Relaxed point defects in NaBC (P-6m2)

Each is one defect in a periodic cell, named by the atoms that it adds and removes. Nearby atoms may have rearranged, and its site needn't be the most stable one. Unless it was free, the lattice is the bulk crystal's, which may come from another functional.

One C vacancy (B24C23Na24, charge +4), loosely relaxed in r2SCAN:
71
Lattice="-8.4179 -4.8601 0 0 -9.7202 0 -5.6119 0 8.3279" pbc="T T T"
Na -7.015 -12.158 0.048
Na -5.608 -9.728 0.004
Na -2.807 -9.713 0.003
Na -4.224 -7.294 0
Na -8.415 -4.858 0.047
Na -5.623 -4.854 0.047
B -8.65 -12.828 2.08
C -8.435 -11.323 2.079
C -5.61 -11.327 2.082
B -7.019 -10.511 2.082
B -4.18 -10.516 2.084
C -7.018 -8.929 2.08
C -4.212 -8.917 2.082
C -1.421 -8.913 2.079
B -8.412 -8.131 2.079
B -5.602 -8.132 2.085
B -2.828 -8.082 2.085
C -8.427 -6.49 2.079
C -5.608 -6.503 2.08
C -2.827 -6.47 2.079
B -7.015 -5.932 2.083
B -4.196 -5.678 2.08
B -1.427 -5.651 2.079
C -4.196 -4.045 2.079
C -1.411 -4.044 2.078
B -2.776 -3.226 2.075
B -5.39 -3.109 2.076
C -2.789 -1.608 2.081
B -1.415 -0.818 2.086
Na -7.017 -12.157 4.111
Na -8.415 -4.858 4.113
Na -5.621 -4.854 4.111
Na -9.854 -12.132 4.192
Na -8.429 -9.729 4.16
Na -5.605 -9.729 4.164
Na -2.808 -9.712 4.164
Na -9.814 -7.295 4.158
Na -7.017 -7.328 4.192
Na -4.224 -7.296 4.164
Na -2.813 -4.851 4.157
Na -4.18 -2.418 4.19
C -8.458 -11.352 6.237
B -12.596 -10.519 6.245
B -9.791 -10.517 6.245
B -6.983 -10.519 6.246
C -9.86 -8.922 6.245
B -11.191 -8.091 6.245
B -8.389 -8.09 6.244
C -8.457 -6.491 6.238
C -5.652 -6.492 6.244
B -9.788 -5.658 6.242
B -6.982 -5.656 6.227
C -9.861 -4.062 6.245
C -7.054 -4.06 6.22
C -4.25 -4.063 6.237
B -8.385 -3.228 6.228
B -5.583 -3.229 6.232
C -5.652 -1.631 6.245
B -11.195 -12.951 6.257
C -11.265 -11.354 6.252
C -7.054 -8.922 6.252
C -4.248 -8.923 6.269
B -5.579 -8.089 6.261
C -11.262 -6.491 6.253
B -12.594 -5.659 6.26
Na -9.797 -12.132 8.299
Na -12.625 -7.328 8.298
Na -7.05 -7.272 8.296
Na -5.625 -4.869 8.323
Na -8.423 -4.848 8.324
Na -7.008 -2.434 8.326

One C vacancy (B24C23Na24, charge +5, atomic moments summing to 0.4 μB), loosely relaxed in r2SCAN:
71
Lattice="-8.4179 -4.8601 0 0 -9.7202 0 -5.6119 0 8.3279" pbc="T T T"
Na -7.018 -12.151 0.033
Na -8.423 -4.866 0.031
Na -5.616 -4.858 0.032
B -8.772 -12.755 2.08
C -8.434 -11.309 2.079
C -5.604 -11.314 2.082
B -7.014 -10.513 2.081
B -4.164 -10.503 2.085
C -7.021 -8.941 2.08
C -4.213 -8.908 2.085
C -1.427 -8.918 2.081
B -8.414 -8.145 2.077
B -5.612 -8.148 2.086
B -2.845 -8.075 2.085
C -8.439 -6.492 2.08
C -5.596 -6.507 2.081
C -2.837 -6.468 2.079
B -7.016 -6.07 2.08
B -4.194 -5.677 2.079
B -1.447 -5.647 2.075
C -4.182 -4.051 2.078
C -1.403 -4.051 2.076
B -2.759 -3.218 2.074
B -5.271 -3.042 2.08
C -2.784 -1.607 2.081
B -1.42 -0.819 2.082
Na -7.015 -12.15 4.129
Na -8.426 -4.86 4.131
Na -5.616 -4.86 4.127
Na -11.228 -14.562 4.183
Na -9.878 -12.123 4.234
Na -8.432 -9.738 4.176
Na -5.597 -9.73 4.184
Na -7.015 -7.352 4.231
Na -9.808 -7.296 4.172
Na -4.231 -7.301 4.187
Na -2.816 -4.843 4.175
Na -4.161 -2.4 4.229
C -8.454 -11.352 6.232
B -12.597 -10.519 6.244
B -9.788 -10.514 6.245
B -6.981 -10.519 6.247
C -9.86 -8.923 6.245
B -11.189 -8.089 6.244
B -8.391 -8.092 6.244
C -8.459 -6.494 6.232
C -5.654 -6.493 6.244
B -9.788 -5.655 6.242
B -6.985 -5.656 6.219
C -9.862 -4.06 6.246
C -7.052 -4.062 6.199
C -4.247 -4.066 6.231
B -8.384 -3.227 6.219
B -5.581 -3.231 6.221
C -5.65 -1.634 6.244
B -11.197 -12.948 6.268
C -11.265 -11.351 6.258
C -7.055 -8.925 6.257
C -4.248 -8.922 6.29
B -5.58 -8.089 6.27
C -11.26 -6.49 6.258
B -12.593 -5.657 6.269
Na -9.772 -12.125 8.259
Na -11.214 -9.736 8.315
Na -8.416 -9.705 8.317
Na -12.631 -7.352 8.257
Na -9.845 -7.293 8.312
Na -7.07 -7.257 8.255
Na -5.631 -4.873 8.303
Na -8.419 -4.839 8.303
Na -7 -2.443 8.307

One C vacancy (B24C23Na24, charge +1, atomic moments summing to 0.4 μB), loosely relaxed in r2SCAN:
71
Lattice="-8.4179 -4.8601 0 0 -9.7202 0 -5.6119 0 8.3279" pbc="T T T"
Na -8.419 -14.578 0.003
Na -7.018 -12.154 0.002
Na -5.616 -4.861 0.003
B -8.617 -12.852 2.082
C -8.431 -11.331 2.082
C -5.616 -11.331 2.082
B -7.021 -10.52 2.08
B -4.188 -10.52 2.081
C -7.026 -8.928 2.081
C -4.218 -8.917 2.082
C -1.418 -8.917 2.082
B -8.415 -8.123 2.081
B -5.611 -8.127 2.078
B -2.822 -8.085 2.078
C -8.436 -6.486 2.081
C -5.614 -6.496 2.079
C -2.826 -6.476 2.081
B -7.022 -5.904 2.08
B -4.205 -5.679 2.079
B -1.423 -5.66 2.079
C -4.203 -4.05 2.079
C -1.413 -4.047 2.079
B -2.783 -3.226 2.081
B -5.406 -3.12 2.081
C -2.802 -1.613 2.081
B -1.416 -0.817 2.078
Na -7.019 -12.152 4.16
Na -9.837 -12.144 4.22
Na -11.234 -9.715 4.186
Na -8.425 -9.724 4.19
Na -5.606 -9.729 4.194
Na -9.811 -7.292 4.189
Na -7.014 -7.31 4.223
Na -4.218 -7.286 4.19
Na -11.225 -4.85 4.192
Na -8.415 -4.86 4.16
Na -5.616 -4.86 4.157
Na -4.193 -2.418 4.229
C -11.229 -11.339 6.247
C -8.423 -11.343 6.24
B -9.819 -10.526 6.243
B -7.017 -10.529 6.244
C -9.829 -8.909 6.244
C -7.017 -8.91 6.248
B -11.224 -8.099 6.245
B -8.418 -8.102 6.244
C -11.226 -6.478 6.249
C -8.423 -6.482 6.241
C -5.62 -6.478 6.244
B -9.818 -5.667 6.245
B -7.017 -5.666 6.239
B -4.21 -5.672 6.244
C -4.215 -4.053 6.241
C -9.83 -4.048 6.243
C -7.016 -4.047 6.236
B -8.418 -3.243 6.238
B -5.612 -3.239 6.237
C -5.62 -1.618 6.246
B -11.23 -12.959 6.251
C -4.214 -8.912 6.253
B -5.608 -8.097 6.25
B -12.627 -5.671 6.252
Na -9.806 -12.141 8.261
Na -11.222 -9.732 8.299
Na -8.417 -9.709 8.299
Na -12.631 -7.311 8.267
Na -9.828 -7.289 8.3
Na -7.029 -7.28 8.27
Na -8.424 -4.852 8.296
Na -5.619 -4.867 8.296
Na -7.007 -2.431 8.296

One B vacancy (B23C24Na24, charge -1), loosely relaxed in r2SCAN:
71
Lattice="-8.4179 -4.8601 0 0 -9.7202 0 -5.6119 0 8.3279" pbc="T T T"
Na -8.417 -14.525 0.083
Na -7.065 -12.191 0.09
Na -1.365 -7.319 0.075
C -5.609 -11.342 2.035
C -5.587 -6.496 2.012
C -1.401 -4.014 2.043
C -2.832 -1.618 2.044
C -8.429 -11.111 2.094
B -6.996 -10.527 2.072
B -4.228 -10.54 2.072
C -1.61 -9.013 2.054
C -7.03 -8.893 2.095
C -4.245 -8.923 2.128
B -8.419 -8.078 2.085
B -5.603 -8.114 2.079
B -2.826 -8.102 2.088
C -8.412 -6.473 2.139
C -2.811 -6.474 2.096
B -9.82 -5.685 2.086
B -6.986 -5.684 2.078
B -4.19 -5.681 2.086
B -1.41 -5.655 2.075
C -6.818 -4.157 2.057
B -5.58 -3.254 2.078
B -2.792 -3.235 2.092
C -4.175 -4.055 2.166
Na -9.777 -12.172 4.085
Na -7.063 -12.177 4.077
Na -8.408 -4.797 4.065
Na -11.21 -9.726 4.178
Na -8.42 -9.692 4.188
Na -5.628 -9.728 4.179
Na -9.821 -7.277 4.179
Na -7.011 -7.272 4.176
Na -4.204 -7.293 4.178
Na -5.595 -4.872 4.181
Na -4.22 -2.439 4.176
Na -2.826 -0.017 4.189
B -11.228 -12.958 6.24
C -11.227 -11.343 6.243
C -8.425 -11.344 6.231
B -9.822 -10.534 6.235
B -7.018 -10.53 6.243
C -9.826 -8.907 6.244
B -11.232 -8.101 6.243
C -11.226 -6.476 6.24
C -8.42 -6.48 6.248
B -9.818 -5.668 6.235
B -7.024 -5.672 6.243
C -4.215 -4.051 6.249
C -9.825 -4.046 6.232
C -7.019 -4.047 6.229
B -8.418 -3.243 6.227
B -5.616 -3.237 6.236
C -5.621 -1.614 6.245
B -12.629 -10.539 6.254
C -7.016 -8.908 6.255
C -4.217 -8.911 6.251
B -8.417 -8.101 6.253
B -5.612 -8.099 6.258
C -5.617 -6.479 6.254
B -12.63 -5.67 6.253
Na -11.244 -9.726 8.307
Na -8.444 -9.733 8.292
Na -12.627 -7.275 8.317
Na -9.809 -7.299 8.312
Na -11.198 -4.868 8.303
Na -8.406 -4.864 8.313
Na -5.615 -4.838 8.295
Na -9.833 -2.448 8.309
Na -7.012 -2.412 8.313

One interstitial C atom (B24C25Na24, charge +2), loosely relaxed in r2SCAN:
73
Lattice="-8.4179 -4.8601 0 0 -9.7202 0 -5.6119 0 8.3279" pbc="T T T"
Na -1.426 -2.416 0.002
C -6.988 -4.042 1.397
B -8.502 -12.914 2.08
C -8.428 -11.325 2.076
C -5.626 -11.32 2.067
B -7.018 -10.509 2.072
B -4.215 -10.517 2.064
C -7.025 -8.898 2.07
C -4.218 -8.898 2.058
C -1.416 -8.905 2.073
B -8.428 -8.093 2.075
B -5.611 -8.087 2.066
B -2.818 -8.086 2.066
C -8.438 -6.463 2.073
C -5.616 -6.469 2.069
C -2.816 -6.468 2.072
B -7.034 -5.726 2.067
B -4.212 -5.657 2.07
B -1.409 -5.653 2.075
C -4.213 -4.041 2.073
C -1.414 -4.036 2.08
B -5.575 -3.198 2.068
B -2.813 -3.228 2.073
C -2.816 -1.607 2.068
B -1.418 -0.804 2.071
C -7.008 -4.024 2.735
Na -5.613 -9.689 4.139
Na -2.829 -9.721 4.142
Na -4.199 -7.276 4.147
Na -9.804 -12.144 4.178
Na -11.209 -9.706 4.162
Na -8.423 -9.686 4.162
Na -9.848 -7.288 4.155
Na -7.024 -7.251 4.168
Na -4.24 -2.432 4.15
Na -7.01 -12.065 4.287
Na -8.478 -4.882 4.284
Na -5.55 -4.871 4.284
C -4.224 -8.892 6.148
B -11.213 -12.943 6.202
C -11.238 -11.322 6.226
C -8.435 -11.323 6.233
B -12.607 -10.504 6.232
B -9.808 -10.512 6.234
B -7.01 -10.508 6.234
C -9.836 -8.896 6.236
C -7.034 -8.893 6.229
B -11.209 -8.081 6.234
B -8.407 -8.083 6.234
B -5.598 -8.08 6.198
C -11.241 -6.467 6.22
C -8.433 -6.468 6.243
C -5.626 -6.462 6.239
B -9.81 -5.662 6.235
C -9.837 -4.038 6.242
C -4.22 -4.029 6.244
C -5.629 -1.601 6.243
B -4.2 -0.791 6.198
B -7 -5.65 6.268
C -7.03 -4.032 6.305
B -8.407 -3.224 6.267
B -5.601 -3.221 6.268
Na -12.627 -12.062 8.186
Na -5.674 -9.737 8.182
Na -11.167 -4.88 8.174
Na -9.856 -12.149 8.311
Na -11.219 -9.688 8.308
Na -8.441 -9.719 8.311
Na -12.625 -7.255 8.303
Na -9.809 -7.29 8.304
Na -7 -7.289 8.298
Na -8.408 -4.85 8.323
Na -5.612 -4.827 8.324

One interstitial C atom (B24C25Na24, charge -2), loosely relaxed in r2SCAN:
73
Lattice="-8.4179 -4.8601 0 0 -9.7202 0 -5.6119 0 8.3279" pbc="T T T"
Na -6.947 -12.178 0.037
Na -8.408 -9.734 0.022
Na -5.62 -9.673 0.019
Na -7.07 -7.291 0.021
Na -1.379 -7.292 0.004
Na -4.225 -7.197 0.034
Na -1.492 -2.464 0.028
C -4.232 -4.036 1.33
B -8.412 -12.972 2.05
C -1.418 -8.906 2.04
B -2.803 -8.06 2.046
C -2.803 -6.461 2.049
C -2.841 -1.595 2.049
B -1.449 -0.819 2.048
C -8.423 -11.334 2.06
C -5.605 -11.308 2.063
B -6.999 -10.523 2.066
B -4.225 -10.486 2.055
C -7.031 -8.902 2.073
C -4.223 -8.878 2.054
B -8.455 -8.111 2.062
B -5.632 -8.052 2.062
C -8.444 -6.476 2.055
C -5.65 -6.46 2.059
B -7.055 -5.672 2.056
B -1.399 -5.674 2.056
B -4.228 -5.586 2.057
C -7.038 -4.062 2.053
C -1.413 -4.059 2.058
B -5.571 -3.261 2.057
B -2.878 -3.261 2.059
C -4.233 -4.038 2.787
Na -9.805 -12.149 4.092
Na -8.403 -9.731 4.115
Na -5.612 -9.664 4.109
Na -2.829 -9.676 4.092
Na -9.912 -7.325 4.083
Na -7.069 -7.293 4.115
Na -4.217 -7.187 4.076
Na -8.463 -4.883 4.094
Na -6.96 -2.462 4.078
Na -11.157 -9.754 4.229
Na -5.717 -4.906 4.231
Na -4.233 -2.324 4.23
C -9.846 -4.038 6.131
B -11.242 -12.946 6.177
C -11.243 -11.327 6.22
C -8.435 -11.33 6.195
B -9.829 -10.515 6.217
B -7.029 -10.522 6.217
C -9.844 -8.897 6.243
C -7.036 -8.901 6.221
C -4.234 -8.898 6.197
B -8.437 -8.091 6.221
B -5.625 -8.084 6.217
C -11.251 -6.474 6.22
C -8.453 -6.477 6.201
C -5.641 -6.47 6.247
B -9.849 -5.656 6.177
B -7.043 -5.67 6.222
C -7.04 -4.046 6.221
B -8.438 -3.234 6.177
C -5.636 -1.612 6.241
B -4.232 -0.796 6.218
C -12.655 -8.905 6.31
B -11.251 -8.094 6.264
B -4.226 -5.664 6.263
B -5.634 -3.235 6.261
Na -9.837 -12.039 8.208
Na -11.332 -4.895 8.209
Na -8.359 -4.9 8.216
Na -8.441 -9.67 8.323
Na -5.659 -9.735 8.324

One interstitial C atom (B24C25Na24, charge -1, atomic moments summing to 0.5 μB), relaxed in r2SCAN:
73
Lattice="-8.4179 -4.8601 0 0 -9.7202 0 -5.6119 0 8.3279" pbc="T T T"
Na -6.97 -12.172 0.005
Na -8.417 -9.725 0.009
Na -5.623 -9.682 0.007
Na -7.069 -7.288 0.009
Na -4.225 -7.21 0.009
Na -1.481 -2.454 0.011
C -4.217 -4.031 1.345
B -8.42 -12.963 2.048
C -1.418 -8.894 2.04
B -2.81 -8.066 2.049
B -1.441 -0.809 2.046
C -8.426 -11.334 2.056
C -5.615 -11.315 2.061
B -7.004 -10.52 2.064
B -4.221 -10.501 2.056
C -7.031 -8.896 2.071
C -4.227 -8.887 2.057
B -8.453 -8.104 2.064
B -5.632 -8.069 2.065
C -8.441 -6.471 2.056
C -5.646 -6.456 2.062
C -2.806 -6.46 2.052
B -7.054 -5.673 2.056
B -1.401 -5.664 2.056
B -4.24 -5.63 2.057
C -7.03 -4.058 2.052
C -1.413 -4.049 2.059
B -5.611 -3.255 2.056
B -2.857 -3.248 2.054
C -2.828 -1.592 2.051
C -4.217 -4.032 2.767
Na -9.81 -12.149 4.107
Na -8.407 -9.724 4.125
Na -5.628 -9.68 4.133
Na -2.827 -9.685 4.103
Na -9.901 -7.315 4.097
Na -7.062 -7.292 4.131
Na -4.224 -7.212 4.11
Na -8.462 -4.882 4.103
Na -6.97 -2.455 4.105
Na -11.162 -9.747 4.245
Na -4.225 -2.335 4.246
Na -5.696 -4.893 4.257
C -9.845 -4.042 6.134
B -11.239 -12.948 6.177
C -11.248 -11.33 6.22
C -8.439 -11.331 6.194
B -9.832 -10.517 6.22
B -7.034 -10.523 6.218
C -9.845 -8.899 6.245
C -7.042 -8.902 6.22
C -4.235 -8.898 6.198
B -8.441 -8.09 6.221
B -5.629 -8.09 6.221
C -11.252 -6.469 6.222
C -8.444 -6.475 6.202
C -5.635 -6.476 6.244
B -9.844 -5.661 6.18
B -7.035 -5.669 6.221
C -7.04 -4.045 6.217
B -8.438 -3.234 6.174
C -5.641 -1.612 6.239
B -4.236 -0.797 6.22
C -12.651 -8.9 6.307
B -11.246 -8.088 6.265
B -4.225 -5.658 6.264
B -5.632 -3.234 6.262
Na -9.83 -12.051 8.196
Na -11.313 -4.887 8.185
Na -8.361 -4.888 8.194
Na -8.436 -9.677 8.312
Na -5.654 -9.731 8.311
Na -7.004 -7.295 8.308

One interstitial Na atom (B24C24Na25, charge +1), relaxed in r2SCAN:
73
Lattice="-8.4179 -4.8601 0 0 -9.7202 0 -5.6119 0 8.3279" pbc="T T T"
Na -8.114 -13.546 0.03
Na -6.788 -11.843 0.016
Na -8.412 -9.723 0.022
Na -5.548 -9.658 0.022
Na -2.831 -9.7 0.022
Na -6.914 -7.369 0.02
Na -4.215 -7.286 0.021
Na -1.524 -7.191 0.024
Na -5.588 -4.875 0.025
Na -2.861 -4.904 0.025
Na -1.572 -2.702 0.018
Na -4.188 -2.432 0.022
Na -0.322 -0.87 0.019
C -9.82 -13.777 2.102
C -8.421 -11.343 2.113
C -5.61 -11.338 2.118
B -9.824 -10.531 2.11
B -7.008 -10.523 2.122
B -4.207 -10.531 2.107
C -9.832 -8.922 2.111
C -7.016 -8.914 2.108
C -4.209 -8.912 2.107
B -8.419 -8.109 2.117
B -5.606 -8.101 2.113
B -2.805 -8.102 2.104
C -5.618 -6.484 2.098
C -2.813 -6.485 2.111
B -9.831 -5.681 2.145
B -7.015 -5.674 2.119
B -4.211 -5.674 2.107
C -7.018 -4.051 2.147
C -4.218 -4.056 2.106
B -2.812 -3.251 2.12
B -5.609 -3.241 2.113
C -2.811 -1.629 2.108
B -8.421 -12.947 2.178
C -8.427 -6.5 2.172
Na -9.825 -12.141 4.193
Na -11.222 -9.722 4.184
Na -8.417 -9.721 4.183
Na -5.598 -9.723 4.176
Na -9.824 -7.307 4.197
Na -7.02 -7.294 4.182
Na -4.194 -7.287 4.173
Na -11.22 -4.857 4.187
Na -8.416 -4.875 4.202
Na -5.609 -4.865 4.185
Na -7 -2.436 4.187
Na -4.2 -2.431 4.182
B -12.618 -10.522 6.249
B -7.022 -10.537 6.227
C -4.209 -8.907 6.238
B -5.61 -8.085 6.202
B -8.422 -3.249 6.248
C -5.616 -1.638 6.195
B -11.218 -12.959 6.259
C -11.219 -11.336 6.251
C -8.42 -11.346 6.265
B -9.816 -10.528 6.263
C -12.627 -8.914 6.264
C -9.82 -8.911 6.263
C -7.011 -8.914 6.275
B -11.218 -8.101 6.259
B -8.416 -8.101 6.27
C -11.229 -6.484 6.274
C -8.425 -6.485 6.266
C -5.612 -6.481 6.259
B -12.624 -5.673 6.254
B -9.821 -5.674 6.265
B -7.016 -5.671 6.264
C -9.826 -4.055 6.261
C -7.023 -4.062 6.26
B -5.609 -3.247 6.252

One interstitial B atom (B25C24Na24, charge +3), loosely relaxed in r2SCAN:
73
Lattice="-8.4179 -4.8601 0 0 -9.7202 0 -5.6119 0 8.3279" pbc="T T T"
C -9.802 -13.779 2.073
B -8.418 -12.838 2.075
C -8.422 -11.306 2.073
C -5.617 -11.341 2.072
B -7.004 -10.524 2.074
B -4.217 -10.526 2.074
C -7.011 -8.911 2.074
C -4.205 -8.912 2.072
B -8.408 -8.145 2.071
B -5.6 -8.108 2.072
B -2.841 -8.074 2.072
C -8.417 -6.452 2.075
C -5.581 -6.496 2.075
C -2.801 -6.478 2.071
B -6.907 -5.732 2.079
B -4.191 -5.666 2.074
B -1.405 -5.651 2.073
B -8.424 -4.861 2.075
C -7.047 -4.069 2.076
C -4.212 -4.053 2.073
C -1.403 -4.038 2.075
B -5.565 -3.214 2.07
B -2.805 -3.249 2.074
C -2.835 -1.634 2.075
B -1.506 -0.867 2.07
Na -9.835 -12.124 4.232
Na -11.221 -9.718 4.201
Na -8.421 -9.729 4.207
Na -5.609 -9.724 4.191
Na -9.829 -7.317 4.23
Na -7.003 -7.315 4.225
Na -4.207 -7.28 4.209
Na -11.246 -4.853 4.226
Na -5.578 -4.858 4.229
Na -6.996 -2.414 4.223
Na -4.194 -2.431 4.203
Na -8.416 -4.86 4.441
B -11.228 -12.96 6.239
C -11.228 -11.343 6.239
C -8.431 -11.343 6.237
B -12.619 -10.528 6.238
B -9.828 -10.526 6.236
B -7.026 -10.54 6.221
C -9.827 -8.912 6.237
C -7.024 -8.917 6.225
C -4.217 -8.91 6.222
B -11.224 -8.109 6.236
B -8.417 -8.104 6.238
B -5.614 -8.088 6.219
C -11.228 -6.489 6.238
C -8.428 -6.488 6.25
C -5.613 -6.477 6.238
C -4.214 -4.053 6.237
B -5.609 -3.241 6.238
C -5.615 -1.625 6.224
B -4.198 -0.817 6.22
B -9.83 -5.674 6.253
B -7.008 -5.678 6.254
C -7.014 -4.054 6.253
C -9.831 -4.046 6.251
B -8.416 -3.233 6.254
Na -5.611 -9.721 8.036
Na -12.609 -12.126 8.248
Na -8.447 -9.72 8.242
Na -12.609 -7.317 8.244
Na -9.815 -12.145 8.27
Na -11.222 -9.722 8.271
Na -9.826 -7.29 8.267
Na -7.028 -7.275 8.25
Na -11.201 -4.854 8.255
Na -8.417 -4.858 8.274
Na -5.608 -4.866 8.268
Na -7.017 -2.452 8.253

One interstitial B atom (B25C24Na24, charge +1), loosely relaxed in r2SCAN:
73
Lattice="-8.4179 -4.8601 0 0 -9.7202 0 -5.6119 0 8.3279" pbc="T T T"
B -7.018 -4.044 1.316
B -4.2 -10.526 2.046
C -4.215 -8.916 2.031
B -5.608 -8.111 2.045
B -2.818 -8.093 2.048
B -8.495 -12.916 2.102
C -8.435 -11.333 2.085
C -5.62 -11.34 2.072
B -7.017 -10.533 2.079
C -7.019 -8.916 2.061
C -1.42 -8.908 2.069
B -8.416 -8.11 2.064
C -8.429 -6.485 2.076
C -5.619 -6.491 2.079
C -2.817 -6.476 2.06
B -7.018 -5.75 2.114
B -4.214 -5.67 2.082
B -1.413 -5.659 2.063
C -4.211 -4.053 2.085
C -1.409 -4.046 2.071
B -5.546 -3.201 2.12
B -2.797 -3.236 2.064
C -2.81 -1.621 2.065
B -1.401 -0.805 2.074
C -7.013 -4.053 2.703
Na -5.614 -9.708 4.128
Na -2.81 -9.727 4.125
Na -4.197 -7.289 4.133
Na -9.801 -12.149 4.177
Na -11.202 -9.719 4.168
Na -8.42 -9.706 4.163
Na -9.826 -7.295 4.159
Na -7.023 -7.274 4.175
Na -4.213 -2.438 4.173
Na -7.012 -12.098 4.288
Na -8.465 -4.883 4.287
Na -5.562 -4.885 4.291
C -4.214 -8.906 6.1
B -11.223 -12.959 6.157
C -11.221 -11.334 6.19
C -8.42 -11.338 6.242
B -9.815 -10.529 6.221
B -7.017 -10.526 6.211
C -9.822 -8.911 6.224
C -7.024 -8.908 6.189
B -11.217 -8.098 6.224
B -8.416 -8.097 6.222
B -5.61 -8.096 6.159
C -11.228 -6.484 6.189
C -8.424 -6.481 6.241
C -5.617 -6.475 6.208
B -9.819 -5.675 6.212
B -4.199 -5.66 6.208
C -9.822 -4.048 6.21
C -4.206 -4.046 6.241
C -5.613 -1.621 6.209
B -4.207 -0.802 6.159
B -7.014 -5.668 6.262
C -7.017 -4.048 6.308
B -8.415 -3.239 6.262
B -5.608 -3.238 6.261
Na -12.619 -12.044 8.095
Na -5.707 -9.768 8.108
Na -11.136 -4.917 8.101
Na -9.872 -12.176 8.294
Na -11.22 -9.701 8.286
Na -8.435 -9.729 8.285
Na -9.804 -7.302 8.282
Na -6.97 -7.316 8.278
Na -12.623 -7.232 8.287
Na -8.406 -4.874 8.307
Na -5.602 -4.839 8.306
Na -7.033 -2.432 8.308

One interstitial B atom (B25C24Na24, charge +2, atomic moments summing to 0.4 μB), loosely relaxed in r2SCAN:
73
Lattice="-8.4179 -4.8601 0 0 -9.7202 0 -5.6119 0 8.3279" pbc="T T T"
C -9.793 -13.789 2.073
B -8.404 -12.841 2.074
C -8.412 -11.306 2.072
C -5.62 -11.331 2.074
B -6.994 -10.504 2.073
B -4.232 -10.534 2.069
C -7.002 -8.896 2.072
C -4.194 -8.917 2.073
B -8.411 -8.126 2.077
B -5.587 -8.105 2.075
B -2.824 -8.083 2.072
C -8.425 -6.452 2.075
C -5.584 -6.49 2.075
C -2.791 -6.478 2.074
B -6.916 -5.716 2.075
B -4.183 -5.667 2.071
B -1.398 -5.649 2.07
B -8.402 -4.851 2.071
C -4.205 -4.058 2.074
C -7.015 -4.039 2.076
C -1.403 -4.038 2.075
B -2.817 -3.264 2.078
B -5.591 -3.229 2.076
C -2.835 -1.637 2.075
B -1.512 -0.882 2.076
Na -9.828 -12.133 4.213
Na -11.222 -9.717 4.185
Na -8.417 -9.724 4.182
Na -5.607 -9.72 4.18
Na -9.845 -7.32 4.208
Na -7.007 -7.308 4.209
Na -4.198 -7.281 4.187
Na -5.584 -4.853 4.204
Na -6.992 -2.411 4.205
Na -4.211 -2.437 4.171
Na -2.835 -0.006 4.205
Na -8.426 -4.866 4.425
B -11.227 -12.96 6.232
C -11.23 -11.342 6.236
C -8.431 -11.342 6.237
B -9.828 -10.529 6.236
B -7.028 -10.538 6.216
C -9.83 -8.914 6.237
C -7.025 -8.913 6.221
C -4.214 -8.912 6.22
B -11.228 -8.109 6.24
B -8.421 -8.105 6.235
B -5.611 -8.091 6.221
C -11.23 -6.489 6.239
C -5.616 -6.48 6.237
B -4.204 -5.669 6.235
C -4.216 -4.054 6.237
B -5.612 -3.242 6.24
C -5.619 -1.625 6.222
B -4.203 -0.819 6.223
C -8.427 -6.489 6.254
B -9.832 -5.677 6.262
B -7.009 -5.675 6.258
C -7.018 -4.052 6.255
C -9.832 -4.05 6.254
B -8.421 -3.234 6.254
Na -5.618 -9.722 8.048
Na -9.828 -12.152 8.309
Na -12.597 -12.123 8.265
Na -11.218 -9.72 8.284
Na -8.454 -9.735 8.266
Na -12.619 -7.306 8.263
Na -9.822 -7.292 8.281
Na -7.023 -7.281 8.267
Na -11.2 -4.85 8.273
Na -8.415 -4.859 8.296
Na -5.599 -4.861 8.289
Na -7.035 -2.458 8.273

C in place of one Na atom (B24C25Na23, charge +1), loosely relaxed in r2SCAN:
72
Lattice="-8.4179 -4.8601 0 0 -9.7202 0 -5.6119 0 8.3279" pbc="T T T"
C -7.631 -4.413 1.099
C -8.46 -11.36 2.03
B -7.047 -10.55 2.037
C -7.056 -8.941 2.038
B -5.646 -8.124 2.04
C -5.655 -6.499 2.013
B -7.092 -5.814 2.045
B -4.241 -5.689 2.046
B -8.579 -12.947 2.058
C -5.624 -11.343 2.08
B -4.217 -10.533 2.054
C -4.248 -8.921 2.051
B -8.454 -8.143 2.097
B -2.863 -8.115 2.095
C -2.853 -6.501 2.053
B -1.445 -5.689 2.051
C -4.218 -4.056 2.107
C -1.432 -4.074 2.055
B -2.81 -3.253 2.066
B -5.505 -3.18 2.129
C -2.821 -1.63 2.059
B -1.447 -0.838 2.146
C -9.889 -13.791 2.208
C -8.474 -6.527 2.225
C -6.944 -3.997 2.177
Na -5.624 -9.731 4.123
Na -4.228 -7.297 4.147
Na -9.839 -12.146 4.194
Na -7.033 -12.125 4.183
Na -8.442 -9.731 4.158
Na -9.837 -7.319 4.206
Na -7.022 -7.304 4.174
Na -8.433 -4.869 4.226
Na -5.605 -4.879 4.193
Na -2.814 -4.865 4.166
Na -4.177 -2.426 4.188
Na -2.828 -0.016 4.184
C -7.027 -8.913 6.148
C -4.216 -8.91 6.127
B -11.219 -12.963 6.201
C -11.236 -11.341 6.224
C -8.421 -11.338 6.24
B -9.807 -10.528 6.241
B -6.986 -10.517 6.201
C -9.833 -8.918 6.24
B -11.218 -8.099 6.244
B -8.404 -8.106 6.212
B -5.597 -8.12 6.175
C -11.242 -6.479 6.225
C -8.425 -6.488 6.249
C -5.623 -6.492 6.217
B -9.812 -5.675 6.242
B -7.003 -5.677 6.238
B -4.199 -5.67 6.223
C -9.829 -4.056 6.24
C -7.024 -4.05 6.218
C -4.219 -4.05 6.23
B -8.405 -3.236 6.243
B -5.6 -3.231 6.203
C -5.623 -1.62 6.164
B -4.213 -0.796 6.183
Na -12.67 -12.194 8.207
Na -11.281 -4.867 8.209
Na -9.808 -12.144 8.283
Na -11.229 -9.71 8.286
Na -8.265 -9.721 8.297
Na -6.923 -7.461 8.252
Na -9.811 -7.32 8.288
Na -12.722 -7.132 8.251
Na -8.402 -4.877 8.292
Na -5.631 -4.841 8.282
Na -6.932 -2.291 8.3
